Relaxed structures: amorphous SiO2/HfO2 with an oxide layer of 75% Sm and 25% Bi

Each slab has the added oxide between SiO2 below and HfO2 above. Learned potentials melted, quenched and relaxed it. DFT then relaxed only its middle, for up to 12 steps.

A slab (Bi2Hf24O108Si24Sm6), relaxed in r2SCAN:
164
Lattice="10.5 0 0 0 10.5 0 0 0 30" pbc="T T F"
O 4.485 0.013 5.003
O 4.401 7.62 5.066
O 4.502 2.638 5.549
O 2.312 8.982 5.643
Si 3.951 9.093 5.602
O 3.802 5.15 5.745
Si 5.057 1.201 6
O 6.688 1.162 6.165
Si 4.222 6.594 6.346
O 2.048 3.235 6.377
Si 3.596 3.694 6.393
O 0.42 6.954 6.78
Si 1.615 8.083 6.852
O 10.227 4.294 7.003
O 8.996 0.065 7.052
O 5.656 6.439 7.089
O 4.698 9.013 7.066
O 8.428 6.353 7.278
O 2.917 7.122 7.261
Si 7.608 0.792 7.481
O 4.47 0.941 7.517
Si 0.862 3.185 7.477
Si 9.959 5.845 7.519
O 0.477 1.61 7.66
O 0.916 9.347 7.653
Si 10.395 0.1 7.914
O 4.059 3.789 7.941
Si 6.963 6.134 7.981
Si 5.059 10.08 8.213
O 6.933 4.547 8.271
O 8.03 2.126 8.352
O 6.671 10.283 8.38
O 1.39 3.783 8.904
Si 7.144 3.203 9.136
O 10.256 5.772 9.143
O 6.7 7.091 9.244
O 5.745 2.47 9.406
Si 4.343 3.269 9.447
O 4.079 9.754 9.395
O 10.16 0.047 9.541
Si 0.641 4.713 10.018
O 3.275 2.281 10.097
O 4.608 4.482 10.509
O 7.835 3.436 10.562
Si 6.662 7.53 10.8
O 10.302 3.784 11.043
O 1.631 5.499 11.031
Si 4.15 9.462 10.954
Si 0.054 0.373 11.074
O 8.108 7.948 11.239
O 5.527 8.671 11.176
O 1.505 1.016 11.315
O 2.793 8.624 11.269
Si 3.012 1.609 11.555
Si 9.007 2.992 11.582
O 4.1 0.375 11.728
O 9.393 1.393 11.655
O 6.099 6.266 11.656
Si 5.041 5.107 11.93
O 0.215 9.43 11.925
Si 1.706 8.867 12.458
O 3.684 5.715 12.622
Si 2.039 5.799 12.568
O 3.188 2.585 12.79
O 8.442 3.503 13.016
O 1.404 7.311 12.966
O 5.798 4.183 13.088
Sm 8.915 7.965 13.249
O 2.324 9.715 13.619
Si 7.311 4.354 13.833
O 6.907 8.819 13.788
O 1.537 5.002 13.859
O 7.707 5.903 14.012
Bi 7.068 0.396 14.218
Bi 4.935 8.14 14.367
O 9.034 9.967 14.59
Sm 3.24 3.6 14.746
O 4.998 10.191 14.994
O 7.251 3.734 15.342
O 9.676 7.253 15.279
O 1.398 2.27 15.44
Sm 2.633 0.056 15.656
O 3.661 5.638 15.735
Sm 1.417 6.714 15.651
O 1.054 8.983 16.043
O 5.977 7.616 16.194
O 3.54 8.349 16.174
O 7.155 0.795 16.328
O 3.882 1.986 16.346
Hf 9.705 9.148 16.298
Sm 7.785 6.211 16.369
Si 0.654 2.894 16.705
O 0.722 4.55 16.783
O 9.671 2.308 17.021
Hf 7.548 2.627 17.138
Hf 4.149 6.773 17.308
Sm 5.521 9.802 17.311
O 9.039 7.691 17.607
O 5.741 3.061 17.918
O 8.245 4.555 17.895
O 2.181 6.581 17.938
O 3.092 0.091 18.056
O 1.419 2.502 18.145
O 9.947 10.132 18.076
Hf 3.795 2.032 18.262
O 5.835 6.081 18.262
O 3.454 4.195 18.427
Hf 1.514 4.897 18.718
O 7.239 9.403 18.808
O 4.492 8.332 18.884
O 5.388 0.814 19.042
O 7.997 1.787 18.964
Hf 10.055 1.424 19.098
Hf 5.365 4.45 19.312
Hf 9.012 8.633 19.369
Hf 8.645 5.039 19.736
O 7.786 6.913 19.874
Hf 3.068 9.56 19.914
O 9.881 3.396 20.032
O 10.48 6.035 19.953
Hf 6.992 0.441 20.191
Hf 5.809 7.517 20.359
O 1.249 9.103 20.421
O 9.098 0.077 20.451
O 4.456 5.933 20.485
O 0.899 1.328 20.628
O 6.989 4.2 20.56
O 1.896 4.257 20.567
O 4.549 3.244 20.834
O 3.566 0.72 20.873
O 6.766 9.166 21.248
O 9.534 8.248 21.34
O 3.955 8.489 21.492
Hf 0.583 3.097 21.711
Hf 3.318 4.875 21.855
Hf 0.134 10.104 22.001
Hf 0.244 6.707 22.101
O 6.514 6.861 22.193
O 6.796 1.043 22.283
Hf 5.965 3.202 22.276
O 2.251 6.414 22.428
Hf 3.155 1.323 22.663
O 10.344 4.747 22.709
Hf 8.017 8.366 22.744
O 10.303 1.579 22.805
O 2.402 3.251 22.835
O 5.036 4.875 22.937
O 7.824 3.454 23.001
O 1.869 10.378 22.966
O 0.783 8.289 23.214
Hf 2.874 8.447 23.218
O 8.959 10.045 23.361
O 4.871 2.065 23.487
O 9.08 6.788 23.45
Hf 5.91 0.13 23.9
Hf 8.592 1.704 23.921
O 3.991 10.179 23.918
Hf 5.678 6.588 23.96
Hf 8.717 4.83 24.135
O 6.476 8.658 24.07
O 3.924 7.319 24.462
O 7.063 5.589 24.934
O 9.315 3.175 25.04
O 7.15 1.011 25.09

A slab (Bi2Hf24O108Si24Sm6), relaxed in r2SCAN:
164
Lattice="10.5 0 0 0 10.5 0 0 0 29" pbc="T T F"
O 0.985 2.749 5.013
O 1.237 5.369 5.14
O 4.037 5.784 5.211
O 2.121 0.061 5.387
O 10.129 0.573 5.388
O 2.299 7.861 5.365
O 9.185 4.072 5.596
Si 1.067 1.28 5.722
Si 0.334 4.105 5.71
O 6.572 4.59 5.699
Si 2.515 6.272 5.688
O 8.583 8.67 5.692
O 7.373 2.01 5.775
O 6.233 7.219 5.759
Si 5.492 5.781 6.025
Si 7.741 3.559 6.227
O 6.373 9.893 6.232
Si 1.964 9.177 6.262
Si 9.562 9.841 6.301
Si 7.108 8.425 6.391
Si 7.122 0.737 6.79
O 0.416 9.106 6.812
O 8.574 0.166 7.317
O 1.441 1.63 7.291
O 0.587 4.054 7.311
O 2.531 6.176 7.306
O 5.068 5.57 7.585
O 2.905 9.26 7.588
O 7.752 3.458 7.882
O 3.155 3.699 7.856
O 6.284 1.317 8.047
Si 1.657 3.068 8.028
O 7.347 8.009 7.951
Si 3.575 5.255 8.14
O 4.918 7.972 8.912
Si 7.147 2.395 8.97
Si 3.522 8.819 9.011
Si 6.483 7.749 9.273
O 1.02 3.203 9.543
O 3.545 5.524 9.724
O 8.362 1.771 9.782
O 6.92 6.277 9.845
O 2.464 7.883 9.82
O 3.871 10.165 9.818
O 6.114 3.089 10.062
O 9.278 4.944 10.261
O 6.925 8.812 10.423
Si 0.264 4.281 10.543
O 1.123 5.655 10.622
Si 2.531 6.456 10.589
Si 8.039 5.773 10.923
Si 3.676 0.283 11.29
O 3.215 1.796 11.304
O 10.419 9.681 11.356
Sm 9.387 1.129 11.561
Si 6.303 3.384 11.636
O 8.439 7.147 11.775
O 0.241 3.446 11.944
O 7.32 4.649 11.886
Si 7.357 8.418 11.939
O 5.112 0.16 12.112
O 2.931 6.605 12.132
O 2.595 9.846 12.074
O 7.102 2.023 12.344
Si 1.01 9.82 12.525
O 5.076 3.619 12.643
O 7.653 9.998 12.583
O 6.187 7.854 12.84
Si 6.422 0.595 12.909
Sm 2.127 2.477 13.049
O 0.633 0.823 13.103
Bi 0.89 5.858 13.677
Sm 4.345 7.235 13.675
O 0.965 8.722 13.729
O 2.354 4.423 14.181
O 6.112 0.983 14.472
O 3.737 9.13 14.626
Sm 5.838 3.449 14.736
O 10.079 4.951 15.138
O 2.562 1.222 15.154
O 2.041 6.773 15.306
O 4.945 5.738 15.383
O 9.885 2.205 15.541
Hf 1.963 8.75 15.491
Sm 4.447 0.286 16.023
O 7.122 4.641 16.045
O 7.008 7.383 16.08
Si 10.17 3.754 16.169
Si 6.292 5.971 16.343
O 4.507 2.926 16.438
Sm 2.925 4.882 16.42
O 8.271 9.989 16.402
O 0.732 9.939 16.487
Hf 1.212 1.304 16.56
Bi 8.157 1.494 16.729
O 1.184 3.454 16.722
O 3.375 9.018 17.12
O 9.244 3.783 17.499
Hf 7.888 8.468 17.526
O 5.689 6.153 17.901
O 5.764 0.935 18.016
O 2.738 1.188 17.985
O 9.371 7.277 18.029
O 9.831 1.328 18.132
O 2.695 6.526 18.093
O 6.009 8.767 18.332
Hf 4.5 2.635 18.492
Hf 4.214 7.856 18.472
O 3.105 4.003 18.753
O 5.875 3.704 19.304
O 7.992 9.764 19.331
Hf 9.619 3.148 19.384
O 0.496 4.618 19.553
O 0.903 9.657 19.628
O 8.296 4.642 19.741
Hf 9.63 6.267 19.679
Hf 5.96 10.376 19.666
Hf 9.708 0.141 19.834
Hf 2.479 0.276 19.786
Hf 2.355 5.533 19.779
Hf 6.378 5.494 19.788
O 4.073 9.428 19.812
O 4.365 1.475 20.221
O 0.763 1.734 20.248
O 8.274 1.79 20.231
O 4.393 6.582 20.197
O 0.932 6.976 20.31
O 7.788 7.024 20.268
O 2.64 0.443 21.883
O 6.149 0.446 21.88
O 9.65 0.446 21.876
O 2.638 5.695 21.884
O 6.147 5.7 21.88
O 9.645 5.699 21.887
O 2.643 2.967 22.082
O 6.146 2.971 22.073
O 9.644 2.973 22.074
O 2.653 8.22 22.079
O 6.152 8.223 22.071
O 9.655 8.221 22.079
Hf 0.892 1.853 22.365
Hf 4.395 1.855 22.368
Hf 7.897 1.855 22.361
Hf 0.902 7.103 22.373
Hf 4.402 7.106 22.366
Hf 7.901 7.106 22.367
Hf 2.644 4.438 23.468
Hf 6.147 4.44 23.462
Hf 9.644 4.439 23.467
Hf 2.653 9.689 23.468
Hf 6.154 9.688 23.463
Hf 9.655 9.691 23.463
O 0.896 0.477 23.837
O 4.398 0.48 23.836
O 7.906 0.48 23.831
O 0.896 5.728 23.844
O 4.394 5.73 23.834
O 7.893 5.732 23.84
O 0.89 3.287 23.894
O 4.398 3.29 23.893
O 7.893 3.289 23.89
O 0.906 8.536 23.9
O 4.408 8.538 23.894
O 7.901 8.539 23.892

A slab (Bi2Hf24O108Si24Sm6), relaxed in r2SCAN:
164
Lattice="10.5 0 0 0 10.5 0 0 0 29" pbc="T T F"
O 5.09 1.649 5.246
O 3.092 10.142 5.228
O 2.459 2.173 5.261
O 7.808 2.2 5.511
O 2.63 7.328 5.535
Si 3.602 1.123 5.731
O 10.441 2.784 5.826
O 6.095 4.151 5.772
O 2.141 4.635 5.919
O 9.418 0.23 5.989
Si 6.279 2.517 5.963
O 0.182 6.115 5.981
Si 3.26 8.761 6.078
Si 1.507 3.139 6.158
Si 9.194 1.832 6.287
Si 1.749 6.162 6.311
O 4.846 8.746 6.302
O 8.343 5.433 6.418
O 9.32 8.074 6.545
O 6.265 6.781 6.718
Si 6.777 5.261 6.763
O 7.219 9.412 6.841
Si 9.443 6.507 6.917
Si 8.832 9.543 6.942
Si 6.088 8.315 7.208
O 3.617 1.126 7.362
O 6.202 2.205 7.561
O 2.619 8.9 7.556
O 1.699 2.822 7.753
O 8.988 1.961 7.912
O 1.749 6.509 7.919
O 6.53 4.688 8.262
Si 3.077 2.262 8.389
O 9.324 9.931 8.44
O 4.138 3.494 8.489
O 9.465 6.393 8.549
Si 5.746 3.326 8.639
Si 2.61 7.685 8.631
O 5.972 8.357 8.841
O 3.969 6.852 8.944
Si 8.785 0.828 9.098
O 7.206 0.676 9.54
O 2.868 1.681 9.923
Si 5.157 7.438 9.888
O 2.002 8.46 9.884
Si 9.802 6.329 10.142
O 6.076 2.951 10.165
O 9.536 1.131 10.501
O 6.041 6.318 10.616
Si 6.407 1.459 10.724
O 8.595 5.413 10.744
O 0.745 5.762 10.655
O 9.68 7.778 10.868
O 4.427 8.368 11.01
O 4.994 0.805 11.157
Si 2.856 8.702 11.221
Si 3.416 1.137 11.368
Si 7.293 5.894 11.566
O 3.187 5.242 11.697
O 2.696 10.208 11.778
Si 8.81 0.77 11.95
O 8.348 9.701 11.939
O 7.381 1.58 11.992
Si 1.754 5.879 11.957
O 2.175 7.568 12.168
Si 8.937 8.245 12.236
O 6.837 4.707 12.549
O 7.688 7.201 12.47
O 3.25 2.134 12.675
O 9.648 1.099 13.218
Sm 4.609 4.551 13.19
O 1.134 5.606 13.413
O 9.825 8.192 13.576
Si 2.761 2.339 14.296
Sm 1.833 7.884 14.377
O 1.171 2.376 14.538
O 3.192 3.84 14.726
O 5.585 6.028 14.695
O 6.048 3.094 14.827
Bi 7.345 4.838 14.793
O 3.501 1.199 15.246
O 5.915 10.281 15.197
Sm 10.047 1.054 15.324
Sm 0.652 4.507 15.505
O 3.616 8.289 15.503
O 0.828 9.591 15.484
Hf 9.657 8.186 15.649
O 0.564 6.749 15.787
Sm 5.836 8.169 15.763
Hf 5.543 1.504 15.873
O 9.214 3.151 15.907
O 8.142 6.87 15.958
O 8.512 9.854 15.983
Sm 2.819 10.034 16.931
O 6.971 1.476 17.499
O 1.7 1.494 17.647
O 1.759 4.495 17.593
O 9.505 1.191 17.733
O 4.441 1.324 17.716
O 4.432 4.416 17.677
O 7.152 4.745 17.698
O 9.684 4.905 17.653
Hf 8.579 3.099 17.837
Bi 3.079 6.585 17.774
O 7.045 8.212 17.833
O 1.725 8.281 17.807
O 9.543 8.289 17.755
O 4.511 8.797 17.97
Hf 8.342 10.028 18.006
Hf 8.384 6.478 18.064
Hf 3.114 2.967 18.194
Hf 5.708 4.709 19.2
Hf 0.486 1.216 19.27
Hf 5.842 1.48 19.276
Hf 0.5 4.81 19.269
Hf 5.748 8.15 19.33
Hf 0.48 8.328 19.317
O 9.884 3.057 19.409
O 4.617 6.466 19.356
O 9.832 6.54 19.541
O 9.709 10.009 19.535
O 6.795 10.115 19.616
O 4.56 2.98 19.706
O 7.143 2.991 19.655
O 1.874 6.434 19.679
O 7.102 6.47 19.727
O 1.881 3.041 19.785
O 1.786 10.093 19.753
O 0.698 1.283 21.4
O 5.948 1.278 21.412
O 0.694 4.779 21.401
O 5.943 4.773 21.414
O 0.696 8.28 21.402
O 5.945 8.269 21.414
O 3.227 1.278 21.596
O 8.476 1.276 21.606
O 3.223 4.782 21.598
O 8.47 4.773 21.614
O 3.225 8.28 21.598
O 8.473 8.275 21.609
Hf 2.11 3.029 21.88
Hf 7.359 3.023 21.901
Hf 2.109 6.53 21.882
Hf 7.359 6.524 21.9
Hf 2.11 10.03 21.882
Hf 7.362 10.025 21.896
Hf 4.694 1.276 22.993
Hf 9.951 1.277 22.991
Hf 4.692 4.777 22.994
Hf 9.951 4.774 22.993
Hf 4.692 8.276 22.994
Hf 9.949 8.276 22.992
O 0.746 3.029 23.358
O 3.547 3.028 23.409
O 5.989 3.023 23.373
O 8.804 3.023 23.426
O 0.745 6.527 23.359
O 3.546 6.53 23.414
O 5.99 6.522 23.373
O 8.805 6.527 23.422
O 0.744 10.031 23.357
O 3.546 10.028 23.417
O 5.988 10.026 23.363
O 8.803 10.027 23.422

A slab (Bi2Hf24O108Si24Sm6), relaxed in r2SCAN:
164
Lattice="10.5 0 0 0 10.5 0 0 0 29" pbc="T T F"
O 4.387 8.602 5.057
O 2.157 7.042 5.197
O 7.006 9.18 5.222
O 1.742 9.541 5.275
O 4.971 0.527 5.468
O 9.665 8.575 5.485
Si 2.89 8.423 5.633
Si 5.517 9.542 5.774
O 5.868 2.868 5.912
O 2.182 4.626 5.937
O 10.315 5.756 5.877
O 10.125 0.453 6.005
O 7.888 6.806 5.981
O 8.047 4.34 6.082
Si 8.16 8.385 6.056
Si 0.329 9.527 6.095
O 3.144 2.26 6.22
Si 1.388 6 6.175
Si 4.702 1.822 6.379
O 0.4 2.81 6.396
Si 8.85 5.644 6.546
Si 1.938 3.24 6.7
Si 7.188 3.207 6.803
Si 9.874 1.693 6.977
O 8.286 2.009 6.959
O 3.113 8.473 7.25
O 5.635 9.435 7.387
O 0.643 9.047 7.633
O 1.496 6.551 7.706
O 8.072 8.752 7.65
O 4.987 1.571 7.971
O 8.966 5.626 8.169
Si 1.843 8.073 8.174
O 1.97 3.516 8.285
O 6.578 3.609 8.273
O 10.328 1.296 8.461
Si 6.776 9.222 8.514
Si 5.388 2.754 9.026
O 6.439 7.879 9.425
O 4.112 3.599 9.527
O 6.973 10.411 9.588
O 9.536 3.516 9.693
Si 9.214 5.134 9.698
O 2.152 8.205 9.719
Si 10.487 2.177 9.823
Si 2.517 3.608 9.789
O 5.808 2.053 10.408
O 1.511 2.449 10.389
O 7.862 5.687 10.403
O 10.422 5.738 10.588
Si 6.963 7.019 10.702
O 2.311 4.859 10.765
Si 6.4 0.643 10.921
O 9.908 1.17 10.911
O 10.334 8.545 10.905
Si 1.437 8.399 11.153
O 5.699 6.368 11.511
O 7.815 8.106 11.604
Si 1.135 5.538 11.668
O 2.013 9.665 11.912
O 5.42 10.261 11.879
O 7.514 1.185 11.97
O 1.687 7.049 12.05
Si 9.291 8.558 12.141
Si 9.09 1.072 12.263
O 9.363 10.077 12.797
Si 5.58 5.492 12.879
O 4.896 3.981 13.019
O 0.842 4.903 13.116
O 9.32 2.35 13.204
O 9.666 7.583 13.339
Si 5.444 10.085 13.52
O 7.036 5.296 13.564
Bi 2 0.113 13.781
O 4.515 6.201 13.9
Sm 6.835 2.872 14.045
O 6.098 8.715 13.99
O 3.915 9.804 14.013
O 5.956 0.856 14.332
Sm 0.78 6.702 14.7
Sm 7.752 7.324 14.729
Bi 10.188 3.247 14.92
Hf 3.901 4.386 14.905
O 1.689 8.876 15.033
O 2.375 3.13 15.149
Sm 4.272 7.881 15.342
O 8.722 9.265 15.431
O 0.375 1.285 15.508
O 9.404 5.984 15.609
O 8.336 2.258 15.687
O 5.344 3.373 15.714
O 2.84 5.937 15.839
Hf 8.999 0.364 16.336
O 6.096 7.154 16.406
O 3.004 0.378 16.543
Hf 2.09 2.08 16.823
Hf 1.661 9.276 17.104
O 0.891 7.427 17.214
Sm 5.435 1.33 17.373
O 3.431 8.186 17.537
O 10.433 10.149 17.603
O 7.513 0.252 17.701
O 0.834 4.834 17.698
O 7.495 4.926 17.812
Sm 9.473 6.238 17.792
O 3.643 2.743 17.887
O 0.435 2.183 17.976
O 4.317 5.48 18.063
Hf 2.39 6.162 18.073
Hf 6.155 6.407 18.293
O 7.86 7.714 18.596
O 5.286 10.18 18.954
O 2.037 9.988 19.071
Hf 7.324 9.462 19.347
Hf 0.255 0.584 19.449
O 5.901 2.461 19.407
Hf 0.574 3.694 19.422
Hf 4.26 3.936 19.439
Hf 7.633 3.758 19.47
Hf 3.776 8.908 19.456
O 2.38 4.692 19.631
O 9.369 4.874 19.648
O 2.429 7.331 19.803
O 5.533 7.708 19.801
O 9.279 2.27 19.899
O 6 4.965 19.883
O 9.096 10.069 19.906
O 1.794 2.04 20.004
O 0.422 3.471 21.529
O 3.922 3.471 21.53
O 7.424 3.468 21.53
O 0.43 8.722 21.525
O 3.929 8.717 21.526
O 7.424 8.72 21.528
O 0.423 0.945 21.723
O 3.925 0.943 21.716
O 7.421 0.942 21.721
O 0.419 6.194 21.724
O 3.923 6.192 21.726
O 7.427 6.19 21.718
Hf 2.174 2.061 22.009
Hf 5.672 2.062 22.011
Hf 9.171 2.06 22.011
Hf 2.172 7.308 22.009
Hf 5.676 7.308 22.01
Hf 9.173 7.31 22.009
Hf 0.418 4.723 23.114
Hf 3.92 4.722 23.116
Hf 7.423 4.724 23.113
Hf 0.425 9.973 23.109
Hf 3.926 9.973 23.107
Hf 7.422 9.975 23.112
O 2.177 0.619 23.532
O 5.671 0.623 23.539
O 9.171 0.623 23.538
O 2.171 3.427 23.485
O 5.67 3.43 23.486
O 9.171 3.43 23.485
O 2.167 5.869 23.538
O 5.676 5.871 23.537
O 9.169 5.875 23.544
O 2.178 8.677 23.48
O 5.677 8.68 23.482
O 9.177 8.683 23.477

A slab (Bi2Hf24O108Si24Sm6), relaxed in r2SCAN:
164
Lattice="10.5 0 0 0 10.5 0 0 0 29" pbc="T T F"
O 1.002 2.716 5.124
O 2.278 7.878 5.146
O 2.104 0.169 5.187
O 9.487 4.816 5.241
O 1.642 5.239 5.253
O 3.65 2.209 5.389
O 10.461 9.365 5.449
Si 2.14 1.703 5.739
Si 0.465 4.179 5.666
Si 1.547 9.244 5.728
O 4.192 6.049 5.831
O 9.032 7.354 5.832
O 7.857 9.764 5.795
O 6.905 5.936 5.889
Si 2.596 6.413 5.851
O 5.622 3.816 5.988
Si 8.516 5.862 6.102
O 6.033 1.217 6.161
Si 4.952 2.414 6.337
Si 9.152 8.893 6.26
Si 5.515 5.344 6.504
Si 6.982 0.121 6.863
O 0.287 3.91 7.256
O 1.738 9.137 7.331
O 2.01 1.713 7.375
O 2.138 6.531 7.406
O 8.753 5.523 7.666
O 6.092 9.52 7.693
O 8.085 0.843 7.847
O 4.447 2.524 7.887
O 9.304 9.105 7.896
O 5.449 5.414 8.14
Si 2.284 7.912 8.228
O 3.814 0.083 8.255
Si 3.244 1.565 8.417
Si 9.769 4.477 8.357
O 3.886 8.082 8.477
Si 4.805 9.402 8.664
Si 8.945 10.431 8.908
O 9.174 3.344 9.286
O 10.229 5.733 9.339
O 10.207 0.719 9.569
Si 5.917 5.637 9.655
O 6.52 7.104 9.68
O 1.698 7.409 9.688
O 2.862 2.28 9.807
O 8.239 9.683 10.116
O 7.124 4.667 10.171
Sm 8.505 7.557 10.234
O 5.311 9.544 10.18
Si 0.893 6.09 10.383
O 1.644 4.649 10.453
Si 8.205 3.527 10.606
O 4.63 5.361 10.602
O 1.907 10.242 10.627
O 7.459 2.063 10.687
Si 0.641 0.645 10.916
Si 2.163 3.173 10.952
O 0.968 2.179 11.474
O 0.156 6.897 11.565
Si 5.686 9.296 11.73
O 8.967 3.931 11.945
Si 3.923 5.144 12.037
Sm 1.975 8.476 11.998
O 3.235 3.645 12.084
O 6.961 8.249 12.08
Si 7.043 1.566 12.167
O 10.415 10.329 12.22
O 6.172 0.245 12.297
O 2.971 6.364 12.438
O 4.329 8.844 12.471
O 6.232 2.815 12.787
O 8.461 1.362 12.976
O 5.083 5.176 13.221
Si 9.551 0.284 13.553
Si 6.03 3.999 13.856
Bi 7.9 7.659 13.949
Sm 9.428 3.357 14.14
O 1.788 8.452 14.173
Sm 4.134 7.521 14.332
O 7.446 4.635 14.383
O 8.811 9.627 14.418
O 10.461 1.112 14.617
O 1.071 4.189 14.928
O 6.251 7.8 14.997
O 5.464 3.418 15.23
O 7.938 2.016 15.521
O 2.907 1.253 15.664
Bi 0.979 6.159 15.843
Sm 1.615 9.942 15.772
O 3.847 9.133 16.008
O 3.013 6.538 16.056
Hf 2.083 2.922 16.177
Hf 7.093 3.687 16.39
O 9.097 4.209 16.404
Hf 8.664 0.588 16.738
O 3.541 3.867 16.888
Sm 4.815 0.522 17.105
O 10.301 10.046 17.214
O 7.079 10.24 17.426
Hf 3.611 7.903 17.618
O 0.909 2.537 17.736
O 6.403 5.184 17.74
O 1.04 5.252 17.742
O 5.972 2.583 17.827
O 1.822 8.613 17.814
O 8.674 2 18.166
Hf 9.827 4.024 18.318
O 4.944 9.088 18.433
Hf 4.591 4.295 18.458
O 3.344 1.246 18.573
O 9.067 5.912 18.592
O 3.67 6.179 18.772
Hf 0.232 9.168 19.111
O 8.793 8.993 19.193
Hf 6.838 9.194 19.364
Hf 1.93 2.096 19.52
Hf 7.148 2.283 19.535
Hf 7.413 5.641 19.522
Hf 1.875 5.609 19.601
O 3.106 3.839 19.697
O 8.425 3.834 19.795
O 0.725 0.425 19.965
O 6.253 0.508 20.01
O 0.639 3.948 20.004
O 5.935 3.933 20.038
O 0.824 7.347 19.99
O 6.35 7.334 19.965
O 1.988 2.16 21.679
O 7.235 2.156 21.667
O 1.991 5.658 21.685
O 7.238 5.663 21.669
O 1.988 9.153 21.678
O 7.236 9.155 21.673
O 4.708 2.149 21.867
O 9.963 2.159 21.868
O 4.713 5.652 21.876
O 9.964 5.655 21.873
O 4.712 9.149 21.873
O 9.963 9.156 21.867
Hf 0.579 0.406 22.158
Hf 5.825 0.401 22.156
Hf 0.581 3.907 22.167
Hf 5.824 3.9 22.151
Hf 0.582 7.406 22.164
Hf 5.83 7.402 22.161
Hf 3.244 2.148 23.264
Hf 8.491 2.155 23.252
Hf 3.247 5.649 23.269
Hf 8.491 5.655 23.256
Hf 3.244 9.147 23.264
Hf 8.494 9.156 23.255
O 1.952 0.405 23.63
O 7.2 0.411 23.625
O 1.952 3.9 23.642
O 7.199 3.908 23.618
O 1.952 7.407 23.641
O 7.201 7.407 23.634
O 4.395 0.398 23.689
O 9.641 0.406 23.681
O 4.395 3.895 23.686
O 9.639 3.904 23.688
O 4.395 7.397 23.691
O 9.641 7.407 23.682

A slab (Bi2Hf24O108Si24Sm6), relaxed in r2SCAN:
164
Lattice="10.5 0 0 0 10.5 0 0 0 30" pbc="T T F"
O 3.56 4.599 5.448
O 1.228 3.155 5.651
O 6.222 5.467 5.703
O 5.62 2.829 5.775
O 1.014 5.761 5.801
O 0.452 0.403 6.046
Si 5.069 4.354 6.095
Si 2.032 4.522 6.1
O 8.871 6.285 6.116
O 6.392 0.08 6.16
O 6.923 8.059 6.224
O 0.21 8.219 6.306
Si 7.275 6.494 6.458
Si 0.953 1.858 6.612
Si 10.4 6.647 6.603
Si 6.131 1.59 6.727
Si 7.186 9.444 7.038
Si 10.399 9.663 6.979
O 8.786 9.761 7.149
O 2.431 1.623 7.222
O 7.603 1.926 7.286
O 10.278 2.245 7.666
O 4.848 4.446 7.702
O 2.263 4.556 7.712
O 5.017 1.381 7.88
O 8.531 4.134 8.042
O 7.056 6.276 8.049
Si 8.781 2.547 8.174
O 0.083 6.417 8.213
Si 3.51 1.493 8.414
O 0.661 9.747 8.424
O 6.623 9.384 8.574
Si 3.548 4.322 8.671
Si 7.683 5.137 8.98
O 3.064 0.186 9.223
O 3.448 2.837 9.318
Si 1.559 10.219 9.684
O 8.912 2.195 9.779
O 3.667 5.444 9.805
Si 10.153 6.461 9.758
O 8.909 5.481 9.985
O 6.591 4.648 10.081
Si 6.461 10.021 10.056
O 6.404 1.103 10.164
O 0.77 0.956 10.349
O 9.582 7.859 10.328
O 0.873 5.898 10.637
O 1.717 9.061 10.781
Si 10.137 1.949 10.883
O 5.19 9.395 10.885
O 7.722 9.497 10.96
O 0.392 3.338 11.185
Si 3.633 5.685 11.402
Si 8.396 8.104 11.439
O 7.322 6.856 11.494
Si 6.657 5.36 11.607
O 3.209 7.184 11.746
Si 0.963 4.729 11.762
Sm 7.158 2.108 11.932
O 2.58 4.619 12.05
O 9.296 1.394 12.147
O 5.089 5.487 12.059
Si 2.347 8.471 12.146
Si 5.059 9.642 12.48
O 7.263 4.245 12.578
O 3.44 9.567 12.79
O 9.031 8.409 12.88
O 5.665 0.562 13.031
O 0.221 5.147 13.109
O 1.32 8.225 13.347
O 5.785 8.442 13.306
Sm 9.374 10.432 14.029
O 0.933 0.698 14.255
Sm 10.017 6.857 14.384
O 7.637 6.694 14.474
Si 6.67 7.988 14.594
Bi 1.223 3.745 14.931
O 8.048 1.398 14.991
Bi 2.092 9.771 15.056
O 7.382 9.306 15.25
Sm 5.779 0.954 15.353
O 9.757 3.457 15.354
O 10.457 8.857 15.629
Sm 6.129 5.187 15.786
O 0.941 5.652 15.84
O 3.357 1.211 15.852
O 6.406 2.983 15.927
O 5.718 7.591 15.86
Hf 8.381 2.789 16.483
O 1.644 3.011 16.959
O 7.983 4.804 17.034
Si 2.373 1.565 17.103
O 5.351 10.136 17.134
O 1.3 0.281 17.219
O 4.574 4.921 17.258
Hf 6.859 8.721 17.334
O 8.462 10.386 17.356
Hf 10.277 9.365 17.552
O 8.714 7.78 17.803
Sm 1.269 5.542 18.059
O 6.308 6.975 18.307
O 9.307 2.27 18.421
O 3.272 1.612 18.502
O 0.662 7.899 18.584
Hf 8.108 5.969 18.713
O 3.085 6.599 18.748
O 6.451 1.808 18.768
Hf 4.923 0.248 19.007
Hf 4.878 5.67 19.009
Hf 8.158 0.616 19.208
O 9.78 4.93 19.274
O 6.682 9.701 19.287
O 1.539 3.913 19.645
O 6.801 4.734 19.638
O 3.537 9.55 19.625
O 9.7 9.878 19.678
Hf 10.151 3.11 20.116
O 4.414 3.976 20.116
Hf 2.872 2.628 20.292
Hf 2.992 7.834 20.308
Hf 6.236 3.011 20.362
Hf 10.004 8.016 20.35
O 8.433 6.916 20.604
O 4.721 1.516 20.765
O 1.089 1.732 20.788
O 8.225 2.014 20.771
O 4.609 6.854 20.799
O 1.183 7.023 20.874
O 2.939 2.93 22.444
O 6.442 2.933 22.441
O 9.933 2.936 22.445
O 2.955 8.179 22.437
O 6.449 8.182 22.437
O 9.941 8.184 22.443
O 2.944 0.404 22.633
O 6.448 0.407 22.631
O 9.946 0.406 22.635
O 2.948 5.652 22.636
O 6.448 5.654 22.639
O 9.947 5.658 22.646
Hf 1.195 1.52 22.926
Hf 4.696 1.521 22.921
Hf 8.196 1.525 22.924
Hf 1.2 6.767 22.926
Hf 4.699 6.77 22.923
Hf 8.196 6.773 22.929
Hf 2.945 4.184 24.029
Hf 6.444 4.184 24.029
Hf 9.943 4.185 24.033
Hf 2.95 9.432 24.021
Hf 6.449 9.435 24.021
Hf 9.947 9.436 24.026
O 4.697 0.083 24.446
O 8.199 0.085 24.449
O 1.189 2.888 24.399
O 4.695 2.89 24.396
O 8.189 2.892 24.401
O 1.205 8.138 24.393
O 4.703 8.141 24.394
O 8.193 8.143 24.401
O 1.197 0.079 24.452
O 1.199 5.33 24.459
O 4.694 5.333 24.454
O 8.194 5.335 24.458
